Relaxed surfaces of YInSe3 (Cmc21)

Miller indices refer to the conventional cell with roughly a = 4.1 Å, b = 20.2 Å, c = 6.7 Å. A slab's termination, or an adsorbate's site, needn't be the most stable one. Unless it was free, the lattice is the bulk crystal's, which may come from another functional.

A (010) slab (4 In, 12 Se and 4 Y atoms), relaxed in r2SCAN+rVV10:
20
Lattice="4.1614 0 0 0 6.7834 0 0 0 33.6328" pbc="T T F"
Se 0 5.207 7.667
Se 2.081 2.063 8.546
In 2.081 6.325 8.777
Y 0 3.373 9.904
Se 2.081 5.016 11.1
Se 0 1.637 12.188
Y 2.081 6.77 13.364
In 0 2.927 14.529
Se 0 5.454 14.718
Se 2.081 1.8 15.624
Se 2.081 5.191 18.009
Se 0 2.063 18.915
In 0 6.318 19.104
Y 2.081 3.379 20.268
Se 0 5.029 21.445
Se 2.081 1.625 22.533
Y 0 6.764 23.729
In 2.081 2.933 24.855
Se 2.081 5.455 25.087
Se 0 1.816 25.965
